Relaxed structures from a DFT study of Hf(N(CH3)2)2(NH3) adsorbed on Hf/N-terminated HfN(100)

They can include metastable forms and reference structures, such as a clean host or a free molecule. Learned potentials proposed many of the starting structures, and made any amorphous part.

A slab (C4H15Hf41N43), relaxed in rev-vdW-DF2 with the first 40 atoms held:
103
Lattice="10.1277 0 0 0 10.1277 0 0 0 25" pbc="T T F"
N 0.01 0 6
Hf 5.074 0 6
N 3.048 1.013 6
Hf 8.112 1.013 6
Hf 1.023 2.026 6
N 6.087 2.026 6
Hf 4.061 3.038 6
N 9.125 3.038 6
N 2.035 4.051 6
Hf 7.099 4.051 6
Hf 0.01 5.064 6
N 5.074 5.064 6
Hf 3.048 6.077 6
N 8.112 6.077 6
N 1.023 7.089 6
Hf 6.087 7.089 6
N 4.061 8.102 6
Hf 9.125 8.102 6
Hf 2.035 9.115 6
N 7.099 9.115 6
Hf 0.01 0 8.265
N 5.074 0 8.265
Hf 3.048 1.013 8.265
N 8.112 1.013 8.265
N 1.023 2.026 8.265
Hf 6.087 2.026 8.265
N 4.061 3.038 8.265
Hf 9.125 3.038 8.265
Hf 2.035 4.051 8.265
N 7.099 4.051 8.265
N 0.01 5.064 8.265
Hf 5.074 5.064 8.265
N 3.048 6.077 8.265
Hf 8.112 6.077 8.265
Hf 1.023 7.089 8.265
N 6.087 7.089 8.265
Hf 4.061 8.102 8.265
N 9.125 8.102 8.265
N 2.035 9.115 8.265
Hf 7.099 9.115 8.265
Hf 8.118 0.985 10.524
Hf 1.017 2.014 10.52
Hf 4.061 3.038 10.523
Hf 7.105 4.062 10.521
Hf 0.005 5.091 10.524
Hf 3.03 6.085 10.529
N 1.023 7.091 10.547
Hf 6.113 7.099 10.526
Hf 2.009 9.106 10.526
N 7.099 9.114 10.547
Hf 5.092 10.119 10.529
N 3.052 1.004 10.559
N 6.094 2.025 10.553
N 9.125 3.038 10.563
N 2.029 4.051 10.553
N 5.07 5.072 10.559
N 8.116 6.078 10.572
N 4.061 8.102 10.552
Hf 9.125 8.102 10.629
N 0.006 10.126 10.571
Hf 3.062 1.027 12.706
Hf 6.081 2.035 12.7
Hf 9.125 3.038 12.706
Hf 2.041 4.04 12.7
Hf 5.061 5.05 12.705
Hf 4.061 8.102 12.693
Hf 0.04 0.045 12.818
N 5.056 0.007 12.838
N 8.101 1.044 12.792
N 4.061 3.038 12.849
N 0.02 5.031 12.794
Hf 8.082 6.031 12.816
N 3.066 6.069 12.837
Hf 1.047 7.07 12.838
N 6.052 7.077 12.796
N 9.125 8.102 12.818
N 2.07 9.125 12.795
Hf 7.074 9.131 12.839
N 1.028 2.038 12.858
N 7.095 4.039 12.859
Hf 9.132 8.114 14.936
N 0.995 7.084 15.181
N 7.135 9.133 15.182
H 7.98 0.935 15.406
H 0.105 5.176 15.422
H 6.062 7.322 15.414
H 2.112 8.869 15.397
H 6.184 0.888 15.543
H 1.901 5.183 15.564
H 3.077 7.355 15.563
H 5.065 8.815 15.589
C 7.13 0.344 15.777
C 0.968 5.751 15.789
C 2.097 7.838 15.78
C 6.058 8.354 15.795
H 7.187 0.301 16.888
H 0.907 5.805 16.9
H 2.018 7.878 16.89
H 6.151 8.317 16.904
N 9.228 8.3 17.32
H 9.693 9.202 17.499
H 9.786 7.574 17.781
H 8.313 8.332 17.782

A slab (C4H15Hf41N43), relaxed in rev-vdW-DF2 with the first 40 atoms held:
103
Lattice="10.1277 0 0 0 10.1277 0 0 0 25" pbc="T T F"
N 0.01 0 6
Hf 5.074 0 6
N 3.048 1.013 6
Hf 8.112 1.013 6
Hf 1.023 2.026 6
N 6.087 2.026 6
Hf 4.061 3.038 6
N 9.125 3.038 6
N 2.035 4.051 6
Hf 7.099 4.051 6
Hf 0.01 5.064 6
N 5.074 5.064 6
Hf 3.048 6.077 6
N 8.112 6.077 6
N 1.023 7.089 6
Hf 6.087 7.089 6
N 4.061 8.102 6
Hf 9.125 8.102 6
Hf 2.035 9.115 6
N 7.099 9.115 6
Hf 0.01 0 8.265
N 5.074 0 8.265
Hf 3.048 1.013 8.265
N 8.112 1.013 8.265
N 1.023 2.026 8.265
Hf 6.087 2.026 8.265
N 4.061 3.038 8.265
Hf 9.125 3.038 8.265
Hf 2.035 4.051 8.265
N 7.099 4.051 8.265
N 0.01 5.064 8.265
Hf 5.074 5.064 8.265
N 3.048 6.077 8.265
Hf 8.112 6.077 8.265
Hf 1.023 7.089 8.265
N 6.087 7.089 8.265
Hf 4.061 8.102 8.265
N 9.125 8.102 8.265
N 2.035 9.115 8.265
Hf 7.099 9.115 8.265
Hf 5.069 0.027 10.524
Hf 8.094 1.021 10.529
Hf 1.049 2.035 10.526
N 6.087 2.027 10.547
N 2.035 4.05 10.547
Hf 7.073 4.042 10.526
Hf 0.028 5.055 10.529
Hf 3.054 6.049 10.524
Hf 6.081 7.078 10.52
Hf 9.125 8.102 10.523
Hf 2.041 9.126 10.521
N 0.006 0.008 10.559
N 3.052 1.014 10.572
Hf 4.061 3.038 10.629
N 9.125 3.038 10.552
N 5.07 5.062 10.571
N 8.116 6.068 10.559
N 1.03 7.089 10.553
N 4.061 8.102 10.563
N 7.093 9.115 10.553
Hf 9.124 3.038 12.693
Hf 8.125 6.091 12.706
Hf 1.017 7.099 12.7
Hf 4.061 8.102 12.706
Hf 7.105 9.104 12.7
Hf 10.124 10.113 12.705
Hf 3.018 0.968 12.816
N 8.129 1.005 12.837
N 0.988 2.014 12.796
Hf 6.111 2.007 12.838
N 4.061 3.038 12.818
Hf 2.01 4.068 12.839
N 7.133 4.062 12.795
Hf 5.104 5.109 12.818
N 10.12 5.071 12.838
N 3.038 6.108 12.792
N 9.125 8.102 12.849
N 5.084 10.095 12.793
N 6.091 7.101 12.858
N 2.031 9.103 12.859
Hf 4.066 3.047 14.936
N 6.059 2.02 15.182
N 2.071 4.07 15.181
H 5.176 0.11 15.421
H 0.99 2.263 15.412
H 7.169 3.81 15.399
H 2.924 5.995 15.407
H 1.129 5.956 15.547
H 6.973 0.122 15.557
H 8.14 2.3 15.562
H -0.001 3.76 15.587
C 6.038 0.686 15.786
C 7.159 2.779 15.781
C 0.99 3.295 15.793
C 2.072 5.407 15.779
H 5.982 0.737 16.897
H 7.08 2.816 16.891
H 1.083 3.257 16.903
H 2.132 5.362 16.889
N 4.145 3.185 17.324
H 4.676 4.042 17.537
H 4.637 2.403 17.77
H 3.229 3.275 17.776
